Relaxed crystal structures

La2Zn15Al2 (R-3m), relaxed in r2SCAN:
{"group": "R-3m", "cell": {"a": 9.051, "c": 13.193}, "sites": [["La", "6c", 0, 0, 0.3371], ["Zn", "9d", 0.5, 0, 0.5], ["Zn", "18f", 0.2918, 0, 0], ["Zn", "18h", 0.1634, 0.8366, 0.4884], ["Al", "6c", 0, 0, 0.0988]]}

Sr2Mg2Zn15 (R-3m), relaxed in r2SCAN:
{"group": "R-3m", "cell": {"a": 9.187, "c": 13.366}, "sites": [["Sr", "6c", 0, 0, 0.3445], ["Mg", "6c", 0, 0, 0.1038], ["Zn", "9d", 0.5, 0, 0.5], ["Zn", "18f", 0.2899, 0, 0], ["Zn", "18h", 0.1643, 0.8357, 0.4875]]}

Sc2Zn15Al2 (R-3m), relaxed in r2SCAN:
{"group": "R-3m", "cell": {"a": 8.797, "c": 12.832}, "sites": [["Sc", "6c", 0, 0, 0.3352], ["Zn", "9d", 0.5, 0, 0.5], ["Zn", "18f", 0.3066, 0, 0], ["Zn", "18h", 0.1611, 0.8389, 0.4871], ["Al", "6c", 0, 0, 0.1012]]}

La2Cu15Al2 (R-3m), relaxed in r2SCAN:
{"group": "R-3m", "cell": {"a": 8.613, "c": 12.737}, "sites": [["La", "6c", 0, 0, 0.3524], ["Cu", "9d", 0.5, 0, 0.5], ["Cu", "18f", 0.2881, 0, 0], ["Cu", "18h", 0.1628, 0.8372, 0.1794], ["Al", "6c", 0, 0, 0.102]]}

Zr2Cu2Zn15 (R-3m), relaxed in r2SCAN:
{"group": "R-3m", "cell": {"a": 8.637, "c": 12.736}, "sites": [["Zr", "6c", 0, 0, 0.3337], ["Cu", "6c", 0, 0, 0.1015], ["Zn", "9d", 0.5, 0, 0.5], ["Zn", "18f", 0.2949, 0, 0], ["Zn", "18h", 0.1628, 0.8372, 0.4838]]}

Sc2Cu2Zn15 (R-3m), relaxed in r2SCAN:
{"group": "R-3m", "cell": {"a": 8.671, "c": 12.822}, "sites": [["Sc", "6c", 0, 0, 0.3318], ["Cu", "6c", 0, 0, 0.1008], ["Zn", "9d", 0.5, 0, 0.5], ["Zn", "18f", 0.2956, 0, 0], ["Zn", "18h", 0.1632, 0.8368, 0.4845]]}
